Relaxed surfaces of Sn2AuPd5 (P4/mmm)

Miller indices refer to the conventional cell with roughly a = 4.1 Å, c = 7.8 Å. A slab's termination, or an adsorbate's site, needn't be the most stable one. Unless it was free, the lattice is the bulk crystal's, which may come from another functional.

A (112) slab (4 Au, 20 Pd and 8 Sn atoms), relaxed in r2SCAN:
32
Lattice="5.7623 0 0 0 9.7729 0 0 0 21.275" pbc="T T F"
Sn 0 6.427 7.029
Au 2.881 6.403 7.019
Pd 0 1.474 7.245
Sn 2.881 1.48 7.194
Pd 1.45 3.937 7.19
Pd 4.312 3.937 7.19
Pd 1.432 8.819 7.202
Pd 4.33 8.819 7.202
Sn 2.881 4.677 9.392
Sn 0 9.55 9.445
Pd 1.43 2.246 9.514
Pd 4.333 2.246 9.514
Au 0 4.707 9.456
Pd 1.459 7.121 9.481
Pd 4.303 7.121 9.481
Pd 2.881 9.557 9.499
Pd 1.422 0.533 11.794
Pd 4.34 0.533 11.794
Au 2.881 2.947 11.819
Pd 1.452 5.408 11.761
Pd 4.311 5.408 11.761
Pd 0 7.87 11.776
Sn 2.881 7.877 11.83
Sn 0 2.977 11.883
Pd 2.881 6.18 14.03
Pd 1.431 3.717 14.085
Pd 4.332 3.717 14.085
Sn 0 6.174 14.081
Pd 1.449 8.608 14.073
Pd 4.313 8.608 14.073
Sn 2.881 1.227 14.246
Au 0 1.251 14.256

A (112) slab with H added as an adsorbate (8 Au, 1 H, 40 Pd and 16 Sn atoms), relaxed in r2SCAN with the first 32 atoms held:
65
Lattice="5.7623 9.7729 0 -5.7623 9.7729 0 0 0 21.275" pbc="T T F"
Au -2.881 6.403 5.769
Sn 0 6.427 5.779
Au 2.881 6.403 5.769
Sn 0 16.2 5.779
Pd -1.45 3.937 5.94
Pd 1.45 3.937 5.94
Sn -2.881 11.253 5.944
Sn 2.881 11.253 5.944
Pd -1.45 13.71 5.94
Pd 1.45 13.71 5.94
Pd 0 1.474 5.995
Pd -4.33 8.819 5.952
Pd -1.432 8.819 5.952
Pd 1.432 8.819 5.952
Pd 4.33 8.819 5.952
Pd 0 11.247 5.995
Sn -2.881 14.45 8.142
Sn 2.881 14.45 8.142
Au 0 4.707 8.206
Pd -1.459 7.121 8.231
Pd 1.459 7.121 8.231
Pd -2.881 9.557 8.249
Sn 0 9.55 8.195
Pd 2.881 9.557 8.249
Au 0 14.48 8.206
Pd -1.459 16.894 8.231
Pd 1.459 16.894 8.231
Sn 0 19.323 8.195
Pd -4.333 12.019 8.264
Pd -1.43 12.019 8.264
Pd 1.43 12.019 8.264
Pd 4.333 12.019 8.264
Pd -1.456 5.412 10.515
Pd 1.453 5.415 10.513
Pd -0.012 7.873 10.533
Pd 1.42 10.306 10.545
Pd 4.342 10.307 10.545
Pd -1.453 15.187 10.513
Pd 1.456 15.187 10.516
Pd 0.01 17.646 10.533
Sn -0.003 2.983 10.629
Sn -2.881 7.88 10.583
Sn 2.881 7.884 10.582
Pd -4.336 10.305 10.554
Pd -1.426 10.306 10.554
Au -2.882 12.731 10.564
Au 2.88 12.722 10.568
Sn 0.002 12.755 10.629
Pd -1.435 3.716 12.833
Pd 1.423 3.729 12.839
Pd -2.879 6.184 12.83
Sn 0.011 6.182 12.828
Pd 2.882 6.191 12.787
Pd 1.449 8.616 12.827
Pd 4.312 8.618 12.827
Pd -1.426 13.5 12.839
Pd 1.433 13.493 12.833
Sn -0.013 15.955 12.828
Pd -4.299 8.613 12.882
Pd -1.466 8.617 12.882
Au -0.001 1.251 12.998
Sn -2.881 11.047 12.978
Au 0.003 11.024 12.998
Sn 2.881 11.009 13.002
H -2.881 7.779 13.731

A (112) slab with H added as an adsorbate (8 Au, 1 H, 40 Pd and 16 Sn atoms), relaxed in r2SCAN with the first 32 atoms held:
65
Lattice="5.7623 9.7729 0 -5.7623 9.7729 0 0 0 21.275" pbc="T T F"
Au -2.881 6.403 5.769
Sn 0 6.427 5.779
Au 2.881 6.403 5.769
Sn 0 16.2 5.779
Pd -1.45 3.937 5.94
Pd 1.45 3.937 5.94
Sn -2.881 11.253 5.944
Sn 2.881 11.253 5.944
Pd -1.45 13.71 5.94
Pd 1.45 13.71 5.94
Pd 0 1.474 5.995
Pd -4.33 8.819 5.952
Pd -1.432 8.819 5.952
Pd 1.432 8.819 5.952
Pd 4.33 8.819 5.952
Pd 0 11.247 5.995
Sn -2.881 14.45 8.142
Sn 2.881 14.45 8.142
Au 0 4.707 8.206
Pd -1.459 7.121 8.231
Pd 1.459 7.121 8.231
Pd -2.881 9.557 8.249
Sn 0 9.55 8.195
Pd 2.881 9.557 8.249
Au 0 14.48 8.206
Pd -1.459 16.894 8.231
Pd 1.459 16.894 8.231
Sn 0 19.323 8.195
Pd -4.333 12.019 8.264
Pd -1.43 12.019 8.264
Pd 1.43 12.019 8.264
Pd 4.333 12.019 8.264
Pd -1.45 5.404 10.516
Pd 1.451 5.405 10.516
Pd -0.001 7.872 10.52
Pd -1.42 10.306 10.544
Pd 1.42 10.305 10.543
Pd -1.451 15.181 10.514
Pd 1.452 15.182 10.514
Pd 0 17.645 10.521
Sn 0 2.986 10.6
Sn -2.883 7.877 10.574
Sn 2.883 7.877 10.574
Pd -4.344 10.313 10.557
Pd 4.344 10.314 10.557
Au -2.888 12.723 10.58
Au 2.887 12.723 10.579
Sn 0 12.753 10.63
Pd -2.883 6.176 12.779
Sn 0 6.192 12.82
Pd 2.885 6.176 12.779
Pd -4.316 8.597 12.82
Pd -1.449 8.599 12.824
Pd 1.449 8.598 12.824
Pd 4.316 8.599 12.82
Pd -1.432 13.49 12.836
Pd 1.431 13.492 12.835
Sn 0 15.946 12.835
Pd -1.418 3.709 12.875
Pd 1.416 3.711 12.876
Au 0.001 1.208 13.033
Sn -2.851 10.974 12.977
Au 0.001 11.029 13.015
Sn 2.851 10.974 12.977
H 0 3 13.785

A (112) slab with S added as an adsorbate (8 Au, 40 Pd, 1 S and 16 Sn atoms), relaxed in r2SCAN with the first 32 atoms held:
65
Lattice="5.7623 9.7729 0 -5.7623 9.7729 0 0 0 21.275" pbc="T T F"
Au -2.881 6.403 5.769
Sn 0 6.427 5.779
Au 2.881 6.403 5.769
Sn 0 16.2 5.779
Pd -1.45 3.937 5.94
Pd 1.45 3.937 5.94
Sn -2.881 11.253 5.944
Sn 2.881 11.253 5.944
Pd -1.45 13.71 5.94
Pd 1.45 13.71 5.94
Pd 0 1.474 5.995
Pd -4.33 8.819 5.952
Pd -1.432 8.819 5.952
Pd 1.432 8.819 5.952
Pd 4.33 8.819 5.952
Pd 0 11.247 5.995
Sn -2.881 14.45 8.142
Sn 2.881 14.45 8.142
Au 0 4.707 8.206
Pd -1.459 7.121 8.231
Pd 1.459 7.121 8.231
Pd -2.881 9.557 8.249
Sn 0 9.55 8.195
Pd 2.881 9.557 8.249
Au 0 14.48 8.206
Pd -1.459 16.894 8.231
Pd 1.459 16.894 8.231
Sn 0 19.323 8.195
Pd -4.333 12.019 8.264
Pd -1.43 12.019 8.264
Pd 1.43 12.019 8.264
Pd 4.333 12.019 8.264
Pd -1.45 5.418 10.503
Pd 1.456 5.41 10.51
Pd 0.02 7.867 10.528
Pd -4.357 10.305 10.537
Pd -1.406 10.305 10.537
Pd -1.456 15.183 10.51
Pd 1.45 15.191 10.503
Pd -0.02 17.639 10.528
Sn -0.001 2.973 10.619
Sn -2.881 7.885 10.574
Sn 2.881 7.896 10.61
Pd 1.458 10.31 10.589
Pd 4.304 10.31 10.589
Au -2.881 12.715 10.559
Sn 0.001 12.746 10.619
Au 2.881 12.744 10.55
Pd -1.424 3.745 12.828
Pd 1.432 3.687 12.825
Sn -0.031 6.13 12.832
Pd 2.881 6.128 12.796
Pd -2.881 6.202 12.773
Pd -4.297 8.624 12.809
Pd -1.466 8.624 12.809
Pd -1.432 13.46 12.825
Pd 1.424 13.518 12.828
Sn 0.031 15.903 12.832
Pd 1.353 8.484 12.882
Pd 4.41 8.484 12.882
Au -0.032 1.228 12.979
Sn -2.881 11.006 12.99
Au 0.032 11.001 12.979
Sn 2.881 11.187 13.185
S 2.881 9.098 14.577

A (112) slab with S added as an adsorbate (8 Au, 40 Pd, 1 S and 16 Sn atoms), relaxed in r2SCAN with the first 32 atoms held:
65
Lattice="5.7623 9.7729 0 -5.7623 9.7729 0 0 0 21.275" pbc="T T F"
Au -2.881 6.403 5.769
Sn 0 6.427 5.779
Au 2.881 6.403 5.769
Sn 0 16.2 5.779
Pd -1.45 3.937 5.94
Pd 1.45 3.937 5.94
Sn -2.881 11.253 5.944
Sn 2.881 11.253 5.944
Pd -1.45 13.71 5.94
Pd 1.45 13.71 5.94
Pd 0 1.474 5.995
Pd -4.33 8.819 5.952
Pd -1.432 8.819 5.952
Pd 1.432 8.819 5.952
Pd 4.33 8.819 5.952
Pd 0 11.247 5.995
Sn -2.881 14.45 8.142
Sn 2.881 14.45 8.142
Au 0 4.707 8.206
Pd -1.459 7.121 8.231
Pd 1.459 7.121 8.231
Pd -2.881 9.557 8.249
Sn 0 9.55 8.195
Pd 2.881 9.557 8.249
Au 0 14.48 8.206
Pd -1.459 16.894 8.231
Pd 1.459 16.894 8.231
Sn 0 19.323 8.195
Pd -4.333 12.019 8.264
Pd -1.43 12.019 8.264
Pd 1.43 12.019 8.264
Pd 4.333 12.019 8.264
Pd 1.478 5.419 10.495
Pd 0.03 7.895 10.506
Pd -4.348 10.316 10.528
Pd 1.423 10.347 10.538
Pd 4.337 10.328 10.548
Pd -1.431 15.171 10.501
Pd 1.477 15.228 10.51
Pd -0.009 17.654 10.522
Sn -0.011 3.012 10.627
Sn -2.869 7.878 10.561
Sn 2.9 7.902 10.563
Pd -1.431 10.298 10.554
Au -2.885 12.721 10.563
Sn 0.003 12.756 10.624
Au 2.905 12.755 10.57
Pd -1.395 5.456 10.655
Pd 1.404 3.739 12.821
Pd 2.963 6.207 12.775
Pd -4.303 8.638 12.793
Pd -1.456 8.571 12.809
Pd 4.344 8.645 12.829
Pd 1.515 8.689 12.814
Pd -1.455 13.472 12.838
Pd 1.369 13.465 12.825
Sn -0.038 15.957 12.838
Pd -1.52 3.667 12.948
Pd -3.035 6.16 12.87
Sn 0.255 6.312 12.883
Au 0.016 1.261 12.98
Sn -2.879 11.017 12.98
Au -0.026 11.012 13.011
Sn 2.881 11.03 13.02
S -1.5 5.498 14.469
